Relaxed surfaces of RaBiO2Br (Cmcm)

Miller indices refer to the conventional cell with roughly a = 6.2 Å, b = 13.8 Å, c = 5.9 Å. A slab's termination, or an adsorbate's site, needn't be the most stable one. Unless it was free, the lattice is the bulk crystal's, which may come from another functional.

A (010) slab (4 Bi, 4 Br, 8 O and 4 Ra atoms), relaxed in r2SCAN+rVV10:
20
Lattice="5.802 0 0 0 6.08 0 0 0 29.5021" pbc="T T F"
Br 1.45 0 8.274
Ra 4.351 0 9.811
Bi 1.45 3.04 10.387
O 2.918 1.712 11.364
O 5.785 1.712 11.364
O 2.918 4.368 11.364
O 5.785 4.368 11.364
Bi 4.351 3.04 12.365
Ra 1.45 0 12.91
Br 4.351 0 14.746
Br 1.45 3.04 14.756
Ra 4.351 3.04 16.592
Bi 1.45 0 17.137
O 0.017 1.328 18.138
O 2.884 1.328 18.138
O 0.017 4.752 18.138
O 2.884 4.752 18.138
Bi 4.351 0 19.115
Ra 1.45 3.04 19.691
Br 4.351 3.04 21.228

A (010) slab (4 Bi, 4 Br, 8 O and 4 Ra atoms), relaxed in r2SCAN+rVV10 with the first 8 atoms held:
20
Lattice="5.802 0 0 0 6.08 0 0 0 27.6995" pbc="T T F"
Br 4.351 0 12.929
Br 1.45 3.04 12.942
Ra 4.351 3.04 14.757
Bi 1.45 0 15.364
O 0 1.34 16.334
O 2.901 1.34 16.334
O 0 4.74 16.334
O 2.901 4.74 16.334
Ra 4.351 0 8.272
Bi 1.45 3.04 8.732
O 2.917 1.705 9.661
O 5.786 1.705 9.661
O 2.917 4.375 9.661
O 5.786 4.375 9.661
Bi 4.351 3.04 10.721
Ra 1.45 0 11.401
Bi 4.351 0 17.386
Ra 1.45 3.04 18.055
Br 1.45 0 19.394
Br 4.351 3.04 19.394

A (130) slab (6 Bi, 6 Br, 12 O and 6 Ra atoms), relaxed in r2SCAN+rVV10:
30
Lattice="5.802 0 0 0 11.3745 0 0 0 24.9934" pbc="T T F"
Bi 1.45 1.285 8.035
Br 1.45 5.397 7.969
O 0.038 11.011 8.177
O 2.863 11.011 8.177
Ra 1.45 8.849 8.453
Ra 4.351 4.251 9.387
O 2.909 1.935 9.546
O 5.794 1.935 9.546
Bi 4.351 0.229 9.625
Br 4.351 7.79 9.857
Br 1.45 10.115 11.621
O 2.907 4.629 11.67
O 5.796 4.629 11.67
Bi 1.45 6.275 11.726
Ra 1.45 2.311 11.834
Ra 4.351 9.065 13.16
Bi 4.351 5.1 13.268
O 0.006 6.747 13.323
O 2.895 6.747 13.323
Br 4.351 1.26 13.372
Br 1.45 3.586 15.136
O 0.008 9.441 15.448
O 2.893 9.441 15.448
Bi 1.45 11.146 15.369
Ra 1.45 7.124 15.606
Ra 4.351 2.526 16.541
O 2.939 0.365 16.816
O 5.764 0.365 16.816
Br 4.351 5.978 17.024
Bi 4.351 10.09 16.958

A (131) slab (8 Bi, 8 Br, 16 O and 8 Ra atoms), relaxed in r2SCAN+rVV10:
40
Lattice="8.4041 0 0 1.8062 9.2654 0 0 0 26.8805" pbc="T T F"
O 2.839 5.749 7.991
O 7.601 5.629 8.196
Ra 3.209 3.155 8.581
Br 5.386 0.436 8.841
Br 1.288 0.416 8.907
Bi 9.518 6.325 8.948
Ra 5.212 6.85 8.867
Bi 7.443 3.588 8.98
O 5.457 4.239 9.646
O 1.007 4.345 9.715
O 7.353 2.969 11.076
O 3.429 2.811 11.224
Ra 7.588 0.29 11.571
Bi 5.391 3.596 11.798
Br 3.239 6.732 11.756
Br 7.396 6.769 11.814
Bi 3.399 0.736 11.999
Ra 1.199 3.992 12.338
O 5.355 1.563 12.61
O 1.43 1.345 12.767
O 3.361 0.071 14.113
O 9.647 9.119 14.271
Ra 5.398 6.69 14.543
Bi 1.393 0.681 14.882
Br 7.607 3.913 15.067
Br 3.359 3.95 15.125
Bi 9.611 7.087 15.083
Ra 5.608 1.127 15.309
O 3.169 7.871 15.657
O 7.65 7.713 15.805
O 5.591 6.337 17.165
O 9.545 6.443 17.234
Bi 5.484 4.357 17.933
Bi 7.559 7.094 17.9
Br 3.504 1.001 17.974
Br 7.81 0.98 18.039
Ra 1.386 3.832 18.013
Ra 3.389 7.528 18.3
O 7.401 5.053 18.684
O 3.759 4.933 18.889
